Relaxed structures: P-6m2 InSe(0001) on P4/nmm BiOI(001)

6 cells of InSe(0001) on 5 of BiOI(001), with [1-210] along [100]; the film is strained by −0.8% and −4.5% in the plane and +1.9% along its normal. The learned potential PET-MAD placed the film on the substrate, for up to three pairs of terminations. DFT then relaxed up to 6 Å on each side of the interface, with the rest of the substrate held and the rest of the film rigid, and the same atoms of each slab alone.

The interface (20 Bi, 20 I, 48 In, 20 O and 48 Se atoms), relaxed in r2SCAN+rVV10:
156
Lattice="3.9947 0 0 0 19.9738 0 0 0 64" pbc="T T F"
I 1.996 0.003 6.933
I 1.996 3.998 6.933
I 1.996 7.993 6.933
I 1.996 11.988 6.933
I 1.996 15.982 6.933
Bi 3.992 1.995 8.791
Bi 3.992 5.989 8.791
Bi 3.992 9.984 8.791
Bi 3.992 13.979 8.791
Bi 3.992 17.974 8.791
O 0 0 10.008
O 1.997 1.996 10.008
O 0 3.994 10.008
O 1.997 5.99 10.008
O 0 7.989 10.008
O 1.997 9.985 10.008
O 0 11.984 10.008
O 1.997 13.98 10.008
O 0 15.979 10.008
O 1.997 17.975 10.008
Bi 1.997 0 11.228
Bi 1.997 3.995 11.228
Bi 1.997 7.989 11.228
Bi 1.997 11.984 11.228
Bi 1.997 15.979 11.228
I 0 1.997 13.071
I 0 5.992 13.071
I 0 9.987 13.071
I 0 13.982 13.071
I 0 17.976 13.071
I 1.997 0 16.173
I 1.997 3.995 16.173
I 1.997 7.989 16.173
I 1.997 11.984 16.173
I 1.997 15.979 16.173
Bi 0 1.997 18.016
Bi 0 5.992 18.016
Bi 0 9.987 18.016
Bi 0 13.982 18.016
Bi 0 17.976 18.016
O 0.004 -0.001 19.236
O 2.004 1.997 19.228
O 0.002 3.995 19.236
O 1.992 5.993 19.228
O 3.993 7.989 19.237
O 2.001 9.987 19.229
O 0.005 11.985 19.236
O 1.998 13.982 19.228
O 3.992 15.979 19.238
O 1.994 17.974 19.229
Bi 1.999 3.997 20.443
Bi 2.002 7.993 20.446
Bi 1.995 19.971 20.445
Bi 1.992 11.988 20.45
Bi 2.006 15.979 20.451
I 0.046 1.989 22.276
I 3.95 6 22.285
I 0.028 9.998 22.293
I 0.003 13.978 22.303
I 3.965 17.964 22.298
Se 1.087 12.258 25.822
Se 3.064 15.604 25.83
Se 3.05 2.288 25.886
Se 1.102 5.6 25.874
Se 3.058 8.92 25.853
Se 1.097 18.941 25.852
In 3.09 0.024 27.187
In 1.058 3.353 27.204
In 3.095 6.675 27.191
In 1.064 10.009 27.166
In 3.082 13.34 27.15
In 1.069 16.674 27.163
In 1.077 10.009 29.948
In 3.077 13.338 29.942
In 1.077 16.667 29.947
In 3.077 0.021 29.957
In 1.077 3.351 29.965
In 3.077 6.679 29.959
Se 3.076 2.278 31.274
Se 1.079 5.607 31.274
Se 3.076 8.936 31.274
Se 1.079 12.265 31.274
Se 3.076 15.594 31.274
Se 1.079 18.923 31.274
Se 3.082 0.051 34.446
Se 1.085 3.38 34.446
Se 3.082 6.709 34.446
Se 1.085 10.038 34.446
Se 3.082 13.367 34.446
Se 1.085 16.695 34.446
In 1.085 1.128 35.771
In 3.082 4.457 35.771
In 1.085 7.786 35.771
In 3.082 11.115 35.771
In 1.085 14.444 35.771
In 3.082 17.773 35.771
In 1.083 1.123 38.555
In 3.08 4.452 38.555
In 1.083 7.781 38.555
In 3.08 11.11 38.555
In 1.083 14.439 38.555
In 3.08 17.768 38.555
Se 3.08 0.047 39.88
Se 1.082 3.376 39.88
Se 3.08 6.705 39.88
Se 1.082 10.034 39.88
Se 3.08 13.363 39.88
Se 1.082 16.692 39.88
Se 3.079 2.283 43.056
Se 1.082 5.612 43.056
Se 3.079 8.941 43.056
Se 1.082 12.27 43.056
Se 3.079 15.598 43.056
Se 1.082 18.927 43.056
In 3.079 0.029 44.38
In 1.082 3.358 44.38
In 3.079 6.687 44.38
In 1.082 10.016 44.38
In 3.079 13.345 44.38
In 1.082 16.674 44.38
In 3.077 0.024 47.163
In 1.079 3.353 47.163
In 3.077 6.681 47.163
In 1.079 10.01 47.163
In 3.077 13.339 47.163
In 1.079 16.668 47.163
Se 3.076 2.278 48.488
Se 1.079 5.607 48.488
Se 3.076 8.936 48.488
Se 1.079 12.265 48.488
Se 3.076 15.594 48.488
Se 1.079 18.923 48.488
Se 3.082 0.051 51.66
Se 1.085 3.38 51.66
Se 3.082 6.709 51.66
Se 1.085 10.038 51.66
Se 3.082 13.367 51.66
Se 1.085 16.695 51.66
In 1.085 1.128 52.985
In 3.082 4.457 52.985
In 1.085 7.786 52.985
In 3.082 11.115 52.985
In 1.085 14.444 52.985
In 3.082 17.773 52.985
In 1.084 1.117 55.765
In 3.081 4.446 55.765
In 1.084 7.775 55.765
In 3.081 11.104 55.765
In 1.084 14.433 55.765
In 3.081 17.762 55.765
Se 3.081 0.046 57.087
Se 1.084 3.374 57.087
Se 3.081 6.704 57.087
Se 1.084 10.032 57.087
Se 3.081 13.361 57.087
Se 1.084 16.69 57.087

The strained slab of P-6m2 InSe(0001) alone (48 In and 48 Se atoms), relaxed in r2SCAN+rVV10:
96
Lattice="3.9947 0 0 0 19.9738 0 0 0 44.8" pbc="T T F"
Se 3.084 2.277 6.777
Se 1.086 5.606 6.777
Se 3.084 8.934 6.777
Se 1.086 12.263 6.777
Se 3.084 15.592 6.777
Se 1.086 18.921 6.777
In 3.084 0.022 8.103
In 1.087 3.351 8.103
In 3.084 6.68 8.103
In 1.087 10.009 8.103
In 3.084 13.338 8.103
In 1.087 16.667 8.103
In 3.076 0.023 10.887
In 1.079 3.352 10.887
In 3.076 6.681 10.887
In 1.079 10.01 10.887
In 3.076 13.339 10.887
In 1.079 16.668 10.887
Se 3.076 2.279 12.209
Se 1.079 5.607 12.209
Se 3.076 8.936 12.209
Se 1.079 12.265 12.209
Se 3.076 15.594 12.209
Se 1.079 18.923 12.209
Se 3.082 0.051 15.381
Se 1.085 3.38 15.381
Se 3.082 6.709 15.381
Se 1.085 10.038 15.381
Se 3.082 13.367 15.381
Se 1.085 16.696 15.381
In 1.085 1.128 16.706
In 3.082 4.457 16.706
In 1.085 7.786 16.706
In 3.082 11.115 16.706
In 1.085 14.444 16.706
In 3.082 17.773 16.706
In 1.083 1.123 19.49
In 3.08 4.452 19.49
In 1.083 7.781 19.49
In 3.08 11.11 19.49
In 1.083 14.439 19.49
In 3.08 17.768 19.49
Se 3.08 0.048 20.816
Se 1.083 3.376 20.816
Se 3.08 6.705 20.816
Se 1.083 10.034 20.816
Se 3.08 13.363 20.816
Se 1.083 16.692 20.816
Se 3.079 2.283 23.991
Se 1.082 5.612 23.991
Se 3.079 8.941 23.991
Se 1.082 12.27 23.991
Se 3.079 15.599 23.991
Se 1.082 18.928 23.991
In 3.079 0.03 25.315
In 1.082 3.359 25.315
In 3.079 6.688 25.315
In 1.082 10.017 25.315
In 3.079 13.346 25.315
In 1.082 16.675 25.315
In 3.077 0.024 28.098
In 1.079 3.353 28.098
In 3.077 6.682 28.098
In 1.079 10.011 28.098
In 3.077 13.34 28.098
In 1.079 16.669 28.098
Se 3.076 2.279 29.423
Se 1.079 5.607 29.423
Se 3.076 8.936 29.423
Se 1.079 12.265 29.423
Se 3.076 15.594 29.423
Se 1.079 18.923 29.423
Se 3.082 0.051 32.595
Se 1.085 3.38 32.595
Se 3.082 6.709 32.595
Se 1.085 10.038 32.595
Se 3.082 13.367 32.595
Se 1.085 16.696 32.595
In 1.085 1.128 33.92
In 3.082 4.457 33.92
In 1.085 7.786 33.92
In 3.082 11.115 33.92
In 1.085 14.444 33.92
In 3.082 17.773 33.92
In 1.084 1.118 36.7
In 3.082 4.447 36.7
In 1.084 7.776 36.7
In 3.082 11.105 36.7
In 1.084 14.434 36.7
In 3.082 17.763 36.7
Se 3.081 0.046 38.023
Se 1.084 3.375 38.023
Se 3.081 6.704 38.023
Se 1.084 10.033 38.023
Se 3.081 13.362 38.023
Se 1.084 16.691 38.023
